Relaxed structures: P21/m Ir4Si5(001) on Fm-3m Au(110)

5 cells of Ir4Si5(001) on 9 of Au(110), with [1-20] along [3-3-2]; the film is strained by +4.0% and −2.8% in the plane and −0.2% along its normal. The learned potential PET-MAD placed the film on the substrate, for up to three pairs of terminations. DFT then relaxed up to 6 Å on each side of the interface, with the rest of the substrate held and the rest of the film rigid, and the same atoms of each slab alone.

The interface (72 Au, 40 Ir and 50 Si atoms), relaxed in r2SCAN+rVV10:
162
Lattice="8.722 4.1116 0 -8.722 8.2232 0 0 0 35.84" pbc="T T F"
Au -1.448 2.052 6.615
Au 1.46 2.052 6.615
Au -4.355 6.164 6.615
Au -1.448 6.164 6.615
Au 1.46 6.164 6.615
Au 4.367 6.164 6.615
Au -4.355 10.275 6.615
Au -1.448 10.275 6.615
Au 1.46 10.275 6.615
Au -2.903 4.108 7.873
Au 0.004 4.108 7.873
Au 2.912 4.108 7.873
Au 5.819 4.108 7.873
Au -8.717 8.22 7.873
Au -5.81 8.22 7.873
Au -2.903 8.22 7.873
Au 0.004 8.22 7.873
Au 2.912 8.219 7.873
Au -1.45 2.054 9.457
Au 1.458 2.054 9.457
Au -4.357 6.166 9.457
Au -1.45 6.166 9.457
Au 1.458 6.166 9.457
Au 4.365 6.166 9.457
Au -4.357 10.278 9.457
Au -1.45 10.278 9.457
Au 1.458 10.278 9.457
Au 0.002 0.001 10.872
Au -2.906 4.112 10.872
Au 0.001 4.112 10.872
Au 2.909 4.112 10.872
Au 5.816 4.112 10.872
Au -5.813 8.224 10.872
Au -2.906 8.224 10.872
Au 0.001 8.224 10.872
Au 2.909 8.224 10.872
Au -1.493 2.015 12.288
Au 1.49 2.053 12.266
Au -4.364 6.167 12.318
Au 1.464 6.18 12.346
Au -1.459 10.302 12.301
Au -1.53 6.217 12.421
Au 4.29 6.173 12.358
Au -4.354 10.278 12.42
Au 1.567 10.297 12.403
Au -0.14 4.158 13.636
Au 0.082 8.285 13.6
Au -3.062 4.01 13.744
Au 5.742 4.134 13.804
Au -8.637 8.225 13.767
Au 2.908 4.215 13.859
Au -5.76 8.264 13.879
Au -2.865 8.251 13.922
Au 2.843 8.023 14.232
Au 1.351 2.246 15.018
Au -1.418 2.071 15.121
Au -4.348 6.17 15.117
Au -1.481 10.478 15.091
Au 1.121 5.975 15.3
Au 1.431 10.367 15.39
Au 4.05 2.125 15.483
Au 4.535 6.006 15.514
Au -1.692 5.398 15.692
Au -0.836 7.965 16.046
Au 6.656 4.184 16.918
Au 2.783 4.396 16.926
Au 0.79 0.449 16.988
Au 0.006 3.576 16.994
Au -3.932 4.209 16.987
Au 1.914 7.995 16.987
Au -5.182 7.824 17.137
Au -2.799 9.426 17.247
Si 1.493 10.571 17.849
Si 3.425 2.249 18.013
Si 4.997 5.723 18.048
Si -1.888 5.014 18.111
Si -0.432 8.162 18.33
Si -0.074 1.881 18.868
Si 1.595 5.173 18.95
Si 3.293 8.494 19.003
Si -1.813 10.963 18.983
Si -3.629 7.671 19.065
Ir 2.022 1.033 19.588
Ir -3.309 3.492 19.63
Ir 3.725 4.309 19.628
Ir 6.677 4.973 19.611
Ir -0.349 4.065 19.67
Ir -5.647 6.572 19.694
Ir -1.606 6.695 19.742
Ir 1.342 7.324 19.691
Ir 0.201 10.012 19.721
Ir -3.795 9.906 19.768
Si 1.724 3.161 20.655
Si -3.591 5.645 20.716
Si 3.451 6.47 20.662
Si 0.004 12.258 20.657
Si -1.767 8.941 20.774
Si -1.818 2.795 21.453
Si 5.17 3.629 21.491
Si -0.046 6.074 21.534
Si -5.297 8.589 21.502
Si 1.706 9.399 21.548
Ir 1.343 1.214 22.383
Ir -3.881 3.68 22.395
Ir 0.164 3.87 22.385
Ir 3.097 4.499 22.395
Ir 7.146 4.724 22.364
Ir -5.05 6.391 22.42
Ir -2.117 6.975 22.446
Ir 1.932 7.183 22.399
Ir -3.324 9.657 22.449
Ir -0.377 10.267 22.438
Si 3.315 2.312 23.288
Si -1.901 4.756 23.276
Si 5.075 5.592 23.273
Si -7.134 7.257 23.295
Si -0.146 8.064 23.289
Si -0.208 1.942 24.094
Si 1.536 5.231 24.094
Si -3.697 7.698 24.094
Si 3.28 8.521 24.094
Si -1.953 10.988 24.094
Ir -0.453 4.118 25.145
Ir 6.524 4.941 25.145
Ir -5.687 6.585 25.145
Ir 1.291 7.407 25.145
Ir -3.942 9.874 25.145
Ir 1.887 1.005 25.18
Ir -3.346 3.472 25.18
Ir 3.632 4.295 25.18
Ir -1.601 6.761 25.18
Ir 0.143 10.051 25.18
Si 1.641 3.22 25.745
Si -3.592 5.687 25.745
Si 3.385 6.509 25.745
Si -1.848 8.976 25.745
Si -0.103 12.265 25.745
Si -1.644 2.7 26.742
Si 5.334 3.522 26.742
Si 0.1 5.989 26.742
Si -5.133 8.456 26.742
Si 1.845 9.278 26.742
Si 1.184 1.362 27.517
Si -4.049 3.829 27.517
Si 2.928 4.651 27.517
Si -2.305 7.118 27.517
Si -0.56 10.408 27.517
Ir 0.76 3.7 27.858
Ir 7.737 4.523 27.858
Ir -4.473 6.167 27.858
Ir 2.504 6.99 27.858
Ir -2.729 9.457 27.858
Ir -2.387 2.964 28.918
Ir 4.59 3.787 28.918
Ir -0.643 6.254 28.918
Ir -5.876 8.721 28.918
Ir 1.102 9.543 28.918
Si 2.504 2.784 29.242
Si -2.73 5.251 29.242
Si 4.248 6.074 29.242
Si -7.963 7.718 29.242
Si -0.985 8.541 29.242

The strained slab of P21/m Ir4Si5(001) alone (40 Ir and 50 Si atoms), relaxed in r2SCAN+rVV10:
90
Lattice="8.722 4.1116 0 -8.722 8.2232 0 0 0 25.6" pbc="T T F"
Si 3.224 2.429 7.328
Si -2.009 4.896 7.328
Si 4.968 5.719 7.328
Si -7.242 7.363 7.328
Si -0.265 8.186 7.328
Si -0.144 1.935 8.111
Si 1.601 5.224 8.111
Si -3.632 7.691 8.111
Si 3.345 8.514 8.111
Si -1.888 10.981 8.111
Ir 1.948 1.017 8.704
Ir -3.286 3.484 8.704
Ir 3.692 4.306 8.704
Ir -1.541 6.773 8.704
Ir 0.203 10.062 8.704
Ir -0.336 4.123 8.754
Ir 6.642 4.946 8.754
Ir -5.569 6.59 8.754
Ir 1.409 7.412 8.754
Ir -3.825 9.88 8.754
Si 1.705 3.194 9.794
Si -3.528 5.661 9.794
Si 3.45 6.483 9.794
Si -1.783 8.95 9.794
Si -0.039 12.24 9.794
Si -1.799 2.794 10.566
Si 5.178 3.617 10.566
Si -0.055 6.084 10.566
Si -5.288 8.551 10.566
Si 1.69 9.373 10.566
Ir 1.366 1.211 11.479
Ir -3.867 3.678 11.479
Ir 0.174 3.886 11.486
Ir 3.11 4.5 11.479
Ir 7.151 4.709 11.486
Ir -5.06 6.353 11.486
Ir -2.123 6.967 11.479
Ir 1.918 7.176 11.486
Ir -3.315 9.643 11.486
Ir -0.379 10.256 11.48
Si 3.339 2.302 12.355
Si -1.894 4.769 12.355
Si 5.083 5.592 12.355
Si -7.127 7.236 12.355
Si -0.15 8.059 12.355
Si -0.201 1.942 13.166
Si 1.543 5.231 13.166
Si -3.69 7.698 13.166
Si 3.288 8.52 13.166
Si -1.946 10.987 13.166
Ir -0.446 4.118 14.218
Ir 6.532 4.94 14.218
Ir -5.679 6.585 14.218
Ir 1.298 7.407 14.218
Ir -3.935 9.874 14.218
Ir 1.895 1.005 14.253
Ir -3.338 3.472 14.253
Ir 3.639 4.294 14.253
Ir -1.594 6.761 14.253
Ir 0.15 10.05 14.253
Si 1.648 3.22 14.817
Si -3.585 5.686 14.817
Si 3.393 6.509 14.817
Si -1.841 8.976 14.817
Si -0.096 12.265 14.817
Si -1.637 2.699 15.814
Si 5.341 3.522 15.814
Si 0.108 5.989 15.814
Si -5.126 8.456 15.814
Si 1.852 9.278 15.814
Si 1.191 1.362 16.589
Si -4.042 3.829 16.589
Si 2.936 4.651 16.589
Si -2.298 7.118 16.589
Si -0.553 10.407 16.589
Ir 0.767 3.7 16.931
Ir 7.745 4.522 16.931
Ir -4.466 6.167 16.931
Ir 2.512 6.989 16.931
Ir -2.722 9.456 16.931
Ir -2.38 2.964 17.991
Ir 4.598 3.786 17.991
Ir -0.636 6.253 17.991
Ir -5.869 8.72 17.991
Ir 1.109 9.543 17.991
Si 2.511 2.784 18.315
Si -2.723 5.251 18.315
Si 4.255 6.073 18.315
Si -7.956 7.718 18.315
Si -0.978 8.54 18.315

The interface (72 Au, 40 Ir and 50 Si atoms), relaxed in r2SCAN+rVV10:
162
Lattice="8.722 4.1116 0 -8.722 8.2232 0 0 0 35.84" pbc="T T F"
Au -1.448 2.052 6.63
Au 1.46 2.052 6.63
Au -4.355 6.164 6.63
Au -1.448 6.164 6.63
Au 1.46 6.164 6.63
Au 4.367 6.164 6.63
Au -4.355 10.275 6.63
Au -1.448 10.275 6.63
Au 1.46 10.275 6.63
Au -2.903 4.108 7.889
Au 0.004 4.108 7.889
Au 2.912 4.108 7.889
Au 5.819 4.108 7.889
Au -8.717 8.22 7.889
Au -5.81 8.22 7.889
Au -2.903 8.22 7.889
Au 0.004 8.22 7.889
Au 2.912 8.219 7.889
Au -1.45 2.054 9.472
Au 1.458 2.054 9.472
Au -4.357 6.166 9.472
Au -1.45 6.166 9.472
Au 1.458 6.166 9.472
Au 4.365 6.166 9.472
Au -4.357 10.278 9.472
Au -1.45 10.278 9.472
Au 1.458 10.278 9.472
Au 0.002 0.001 10.887
Au -2.906 4.112 10.887
Au 0.001 4.112 10.887
Au 2.909 4.112 10.887
Au 5.816 4.112 10.887
Au -5.813 8.224 10.887
Au -2.906 8.224 10.887
Au 0.001 8.224 10.887
Au 2.909 8.224 10.887
Au -1.464 2.058 12.331
Au 1.469 2.066 12.297
Au -4.33 6.132 12.313
Au 1.402 6.179 12.305
Au 4.34 6.175 12.335
Au 4.44 2.092 12.42
Au 1.456 10.238 12.399
Au -1.437 10.271 12.37
Au -1.518 6.204 12.46
Au -5.772 8.192 13.577
Au -0.091 4.065 13.734
Au 2.896 4.117 13.729
Au -2.957 4.059 13.846
Au 5.965 4.187 13.806
Au -8.617 8.246 13.819
Au -0.036 8.235 13.786
Au 2.845 8.16 13.864
Au -2.912 8.324 14.074
Au 1.548 2.132 15.114
Au -4.37 6.14 15.112
Au 1.256 6.054 15.12
Au 4.289 5.994 15.226
Au -1.223 10.334 15.273
Au -1.514 2.11 15.366
Au 4.56 2.636 15.531
Au -1.34 5.232 15.938
Au 1.711 9.674 15.948
Au -5.297 8.432 16.145
Au -0.471 7.8 16.469
Au -8.098 8.174 16.625
Au -3.714 4.075 16.71
Au 2.608 4.3 16.811
Au 6.626 4.069 17.082
Au 2.516 7.112 17.342
Au -2.868 9.123 17.296
Au 0.159 2.965 17.37
Ir -2.514 2.387 18.535
Ir 4.422 3.219 18.542
Ir -0.688 5.815 18.551
Ir -5.982 8.265 18.644
Ir 1.076 9.108 18.58
Si 2.157 2.402 18.749
Si 3.968 5.627 18.706
Si -2.849 4.802 18.788
Si -1.229 8.175 18.799
Si 0.528 11.4 18.837
Si 6.643 4.318 19.547
Si -0.315 3.556 19.638
Si -5.571 6.019 19.551
Si 1.474 6.85 19.588
Si -3.815 9.25 19.579
Si 3.405 3.826 20.543
Si 5.149 7.109 20.52
Si -1.797 6.332 20.552
Si -7.071 8.811 20.609
Si -0.068 9.596 20.575
Ir -3.803 5.24 20.98
Ir 1.409 2.797 21.114
Ir 3.168 6.044 21.062
Ir -2.075 8.53 21.083
Ir -0.351 11.822 21.051
Ir -1.499 2.122 21.207
Ir 5.484 2.942 21.199
Ir 0.266 5.437 21.206
Ir -4.993 7.873 21.238
Ir 2.017 8.708 21.226
Si 3.471 1.853 22.242
Si -1.768 4.318 22.227
Si 5.205 5.135 22.229
Si -7.004 6.786 22.244
Si -0.01 7.613 22.251
Si -0.071 1.478 23.038
Si 1.682 4.765 23.035
Si -3.554 7.231 23.044
Si 3.428 8.05 23.041
Si -1.814 10.524 23.033
Ir -2.141 2.365 23.915
Ir 1.9 2.569 23.898
Ir 4.837 3.188 23.915
Ir -3.333 5.036 23.898
Ir -0.397 5.654 23.915
Ir 3.645 5.858 23.898
Ir -5.63 8.121 23.915
Ir -1.588 8.325 23.898
Ir 1.348 8.944 23.915
Ir 0.156 11.614 23.898
Si -0.171 3.459 24.788
Si 6.807 4.281 24.788
Si -5.404 5.926 24.788
Si 1.574 6.748 24.788
Si -3.659 9.215 24.788
Si 3.253 3.907 25.597
Si -1.981 6.374 25.597
Si 4.997 7.196 25.597
Si -7.214 8.841 25.597
Si -0.236 9.663 25.597
Ir 1.246 2.794 26.611
Ir -3.987 5.261 26.611
Ir 2.99 6.083 26.611
Ir -2.243 8.55 26.611
Ir -0.499 11.839 26.611
Ir -1.609 2.139 26.685
Ir 5.369 2.961 26.685
Ir 0.135 5.428 26.685
Ir -5.098 7.895 26.685
Ir 1.88 8.717 26.685
Si 3.372 1.892 27.204
Si -1.862 4.359 27.204
Si 5.116 5.181 27.204
Si -7.095 6.826 27.204
Si -0.117 7.648 27.204
Si 0.052 1.395 28.304
Si 1.796 4.685 28.304
Si -3.437 7.152 28.304
Si 3.541 7.974 28.304
Si -1.693 10.441 28.304
Si -2.393 2.541 29.048
Si 4.584 3.363 29.048
Si -0.649 5.83 29.048
Si -5.882 8.297 29.048
Si 1.095 9.119 29.048
Ir 2.428 2.421 29.179
Ir -2.805 4.888 29.179
Ir 4.173 5.711 29.179
Ir -1.061 8.178 29.179
Ir 0.684 11.467 29.179

The strained slab of P21/m Ir4Si5(001) alone (40 Ir and 50 Si atoms), relaxed in r2SCAN+rVV10:
90
Lattice="8.722 4.1116 0 -8.722 8.2232 0 0 0 24" pbc="T T F"
Ir -2.596 2.466 6.733
Ir 4.472 3.306 6.735
Ir -0.85 5.763 6.735
Ir -6.03 8.178 6.723
Ir 0.909 9.019 6.732
Si 2.349 2.294 6.872
Si -2.994 4.801 6.87
Si 3.97 5.636 6.869
Si -1.281 8.108 6.864
Si 0.539 11.35 6.863
Si -3.719 9.229 7.548
Si -0.326 3.503 7.604
Si 6.689 4.313 7.595
Si -5.518 5.924 7.589
Si 1.46 6.757 7.58
Si 3.425 3.82 8.681
Si -1.83 6.296 8.699
Si 5.146 7.107 8.7
Si -7.042 8.746 8.672
Si -0.077 9.572 8.691
Ir 1.418 2.749 9.13
Ir -3.825 5.216 9.191
Ir 3.15 6.032 9.192
Ir -2.073 8.514 9.212
Ir -0.322 11.802 9.161
Ir -1.469 2.102 9.33
Ir 5.512 2.917 9.34
Ir 0.277 5.395 9.33
Ir -4.944 7.868 9.328
Ir 2.022 8.674 9.332
Si 3.482 1.82 10.331
Si -1.748 4.287 10.331
Si 5.23 5.102 10.334
Si -6.972 6.753 10.329
Si -0.003 7.576 10.332
Si -0.064 1.44 11.136
Si 1.679 4.726 11.138
Si -3.554 7.197 11.141
Si 3.425 8.019 11.142
Si -1.807 10.486 11.146
Ir -2.14 2.33 12.023
Ir 1.902 2.533 12.005
Ir 4.838 3.152 12.023
Ir -3.332 5 12.005
Ir -0.395 5.619 12.023
Ir 3.646 5.823 12.005
Ir -5.628 8.086 12.023
Ir -1.587 8.29 12.005
Ir 1.349 8.908 12.023
Ir 0.157 11.579 12.005
Si -0.169 3.423 12.896
Si 6.809 4.246 12.896
Si -5.402 5.89 12.896
Si 1.575 6.713 12.896
Si -3.658 9.18 12.896
Si 3.254 3.871 13.704
Si -1.979 6.338 13.704
Si 4.998 7.16 13.704
Si -7.213 8.805 13.704
Si -0.235 9.627 13.704
Ir 1.247 2.758 14.718
Ir -3.986 5.225 14.718
Ir 2.992 6.047 14.718
Ir -2.242 8.514 14.718
Ir -0.497 11.804 14.718
Ir -1.608 2.103 14.793
Ir 5.37 2.925 14.793
Ir 0.137 5.392 14.793
Ir -5.097 7.859 14.793
Ir 1.881 8.682 14.793
Si 3.373 1.856 15.311
Si -1.86 4.323 15.311
Si 5.117 5.146 15.311
Si -7.094 6.79 15.311
Si -0.116 7.613 15.311
Si 0.053 1.36 16.411
Si 1.798 4.649 16.411
Si -3.436 7.116 16.411
Si 3.542 7.938 16.411
Si -1.691 10.405 16.411
Si -2.392 2.505 17.155
Si 4.586 3.328 17.155
Si -0.648 5.794 17.155
Si -5.881 8.261 17.155
Si 1.097 9.084 17.155
Ir 2.429 2.386 17.286
Ir -2.804 4.853 17.286
Ir 4.174 5.675 17.286
Ir -1.059 8.142 17.286
Ir 0.685 11.431 17.286

The interface (72 Au, 40 Ir and 50 Si atoms), relaxed in r2SCAN+rVV10:
162
Lattice="8.722 4.1116 0 -8.722 8.2232 0 0 0 36" pbc="T T F"
Au -1.448 2.052 6.533
Au 1.46 2.052 6.533
Au -4.355 6.164 6.533
Au -1.448 6.164 6.533
Au 1.46 6.164 6.533
Au 4.367 6.164 6.533
Au -4.355 10.275 6.533
Au -1.448 10.275 6.533
Au 1.46 10.275 6.533
Au -2.903 4.108 7.792
Au 0.004 4.108 7.792
Au 2.912 4.108 7.792
Au 5.819 4.108 7.792
Au -8.717 8.22 7.792
Au -5.81 8.22 7.792
Au -2.903 8.22 7.792
Au 0.004 8.22 7.792
Au 2.912 8.219 7.792
Au -1.45 2.054 9.376
Au 1.458 2.054 9.376
Au -4.357 6.166 9.376
Au -1.45 6.166 9.376
Au 1.458 6.166 9.376
Au 4.365 6.166 9.376
Au -4.357 10.278 9.376
Au -1.45 10.278 9.376
Au 1.458 10.278 9.376
Au 0.002 0.001 10.79
Au -2.906 4.112 10.79
Au 0.001 4.112 10.79
Au 2.909 4.112 10.79
Au 5.816 4.112 10.79
Au -5.813 8.224 10.79
Au -2.906 8.224 10.79
Au 0.001 8.224 10.79
Au 2.909 8.224 10.79
Au -1.464 2.075 12.219
Au -1.436 6.178 12.213
Au 1.471 6.171 12.234
Au -1.482 10.269 12.216
Au 1.456 2.086 12.298
Au 4.352 2.055 12.27
Au -4.365 6.189 12.261
Au 4.357 6.184 12.29
Au 1.449 10.28 12.285
Au 0.004 0.029 13.578
Au -2.898 4.176 13.622
Au 2.908 4.1 13.682
Au -5.872 8.221 13.665
Au 0.022 8.241 13.656
Au 2.914 8.334 13.749
Au 0.072 4.081 13.783
Au 5.76 4.12 13.779
Au -2.974 8.204 13.761
Au -1.517 2.045 15.04
Au -1.455 6.198 15.034
Au -1.469 10.183 15.017
Au 1.53 6.279 15.086
Au 4.356 2.056 15.18
Au 4.372 6.368 15.223
Au -4.414 6.225 15.276
Au 1.441 10.153 15.464
Au 1.073 2.489 15.974
Au 8.518 4.123 16.263
Au -2.649 4.139 16.384
Au 3.031 4.359 16.424
Au -6.055 8.415 16.392
Au -0.085 8.019 16.528
Au 0.142 4.881 17.139
Au 3.062 8.429 17.122
Au 6.077 2.894 17.234
Au -3.532 7.972 17.272
Si 0.831 9.623 18.184
Si -1.259 6.577 18.365
Si -3.032 3.164 18.495
Si 4.116 3.897 18.48
Si -6.906 8.999 18.541
Ir 1.862 3.097 18.729
Ir -3.368 5.529 18.694
Ir 3.653 6.171 18.701
Ir -1.437 8.972 18.739
Ir -0.11 11.727 18.828
Ir -4.98 8.004 19.717
Ir -1.279 2.298 19.844
Ir 0.476 5.559 19.816
Ir 2.353 8.862 19.848
Ir 5.811 2.995 19.904
Si 3.498 2.105 20.171
Si -1.722 4.657 20.165
Si 5.313 5.376 20.197
Si -7.047 7.022 20.216
Si 0.141 7.918 20.172
Si 1.189 3.251 20.948
Si -4.042 5.743 20.926
Si 2.967 6.532 20.9
Si -2.252 8.99 20.943
Si 8.124 4.078 21.013
Si -2.115 2.745 21.949
Si -0.362 6.026 21.935
Si -5.615 8.451 21.908
Si 4.829 3.534 21.968
Si 1.407 9.297 21.959
Ir -0.031 1.832 22.54
Ir 2.859 2.443 22.518
Ir -2.35 4.958 22.51
Ir 1.726 5.129 22.522
Ir 4.629 5.759 22.51
Ir -7.605 7.395 22.545
Ir -3.506 7.598 22.506
Ir -0.59 8.238 22.515
Ir 3.482 8.403 22.543
Ir -1.8 10.87 22.575
Si -0.305 4.017 23.619
Si 6.672 4.84 23.619
Si -5.538 6.484 23.619
Si 1.439 7.307 23.619
Si -3.794 9.774 23.619
Si 1.369 1.16 24.41
Si 3.114 4.449 24.41
Si -2.12 6.916 24.41
Si 4.858 7.738 24.41
Si -0.375 10.205 24.41
Ir -0.711 2.053 25.27
Ir 3.343 2.257 25.307
Ir -1.89 4.724 25.307
Ir 1.033 5.342 25.27
Ir 5.088 5.547 25.307
Ir -7.123 7.191 25.307
Ir -4.2 7.809 25.27
Ir -0.145 8.014 25.307
Ir 2.778 8.631 25.27
Ir -2.455 11.098 25.27
Si 1.266 3.152 26.198
Si 8.244 3.975 26.198
Si -3.967 5.619 26.198
Si 3.011 6.442 26.198
Si -2.223 8.909 26.198
Si -2.243 2.777 26.994
Si 4.735 3.6 26.994
Si -0.498 6.067 26.994
Si -5.731 8.534 26.994
Si 1.246 9.356 26.994
Ir -0.163 1.826 27.993
Ir 1.581 5.115 27.993
Ir -3.652 7.582 27.993
Ir 3.326 8.405 27.993
Ir -1.908 10.872 27.993
Ir 2.767 2.481 28.079
Ir -2.466 4.948 28.079
Ir 4.511 5.77 28.079
Ir -7.699 7.415 28.079
Ir -0.722 8.237 28.079
Si -0.373 4.021 28.625
Si 6.605 4.843 28.625
Si -5.606 6.488 28.625
Si 1.371 7.311 28.625
Si -3.862 9.777 28.625
Si 1.468 1.075 29.491
Si 3.213 4.365 29.491
Si -2.021 6.832 29.491
Si 4.957 7.654 29.491
Si -0.276 10.121 29.491

The strained slab of P21/m Ir4Si5(001) alone (40 Ir and 50 Si atoms), relaxed in r2SCAN+rVV10:
90
Lattice="8.722 4.1116 0 -8.722 8.2232 0 0 0 25.6" pbc="T T F"
Si 4.175 3.916 7.196
Si 0.71 9.654 7.18
Si -3.07 3.178 7.294
Si -1.26 6.535 7.313
Si -6.714 9.036 7.37
Ir 2.002 3.136 7.626
Ir -3.336 5.466 7.616
Ir 3.617 6.152 7.606
Ir -1.441 8.857 7.619
Ir 0.046 11.855 7.623
Ir -1.293 2.302 8.704
Ir 5.822 3.065 8.695
Ir 0.496 5.555 8.683
Ir -4.859 8.055 8.677
Ir 2.352 8.863 8.726
Si 3.592 2.163 9.025
Si -1.686 4.627 9.027
Si 5.302 5.399 9.032
Si -6.963 7.059 9.039
Si 0.147 7.903 9.03
Si 1.168 3.272 9.794
Si 8.121 4.094 9.796
Si -4.077 5.751 9.799
Si 2.908 6.539 9.774
Si -2.297 9.014 9.775
Si -2.131 2.754 10.809
Si 4.872 3.555 10.791
Si -0.37 6.032 10.792
Si -5.619 8.505 10.805
Si 1.385 9.325 10.809
Ir -0.035 1.844 11.38
Ir 2.88 2.497 11.361
Ir -2.359 4.97 11.361
Ir 1.711 5.137 11.395
Ir 4.617 5.769 11.357
Ir -7.601 7.426 11.365
Ir -3.519 7.609 11.373
Ir -0.6 8.247 11.358
Ir 3.457 8.412 11.401
Ir -1.781 10.883 11.407
Si -0.305 4.028 12.47
Si 6.673 4.851 12.47
Si -5.538 6.495 12.47
Si 1.44 7.317 12.47
Si -3.794 9.784 12.47
Si 1.37 1.17 13.261
Si 3.114 4.46 13.261
Si -2.119 6.927 13.261
Si 4.859 7.749 13.261
Si -0.375 10.216 13.261
Ir -0.71 2.063 14.121
Ir 1.034 5.353 14.121
Ir -4.199 7.82 14.121
Ir 2.778 8.642 14.121
Ir -2.455 11.109 14.121
Ir 3.344 2.268 14.158
Ir -1.889 4.735 14.158
Ir 5.088 5.557 14.158
Ir -7.123 7.202 14.158
Ir -0.145 8.024 14.158
Si 1.267 3.163 15.049
Si 8.244 3.985 15.049
Si -3.967 5.63 15.049
Si 3.011 6.452 15.049
Si -2.222 8.919 15.049
Si -2.242 2.788 15.845
Si 4.736 3.61 15.845
Si -0.498 6.077 15.845
Si -5.731 8.544 15.845
Si 1.247 9.367 15.845
Ir -0.163 1.837 16.843
Ir 1.582 5.126 16.843
Ir -3.651 7.593 16.843
Ir 3.326 8.415 16.843
Ir -1.907 10.882 16.843
Ir 2.768 2.491 16.929
Ir -2.466 4.958 16.929
Ir 4.512 5.781 16.929
Ir -7.699 7.425 16.929
Ir -0.721 8.248 16.929
Si -0.373 4.032 17.476
Si 6.605 4.854 17.476
Si -5.606 6.499 17.476
Si 1.372 7.321 17.476
Si -3.861 9.788 17.476
Si 1.469 1.086 18.342
Si -3.765 3.553 18.342
Si 3.213 4.375 18.342
Si -2.02 6.842 18.342
Si -0.276 10.132 18.342
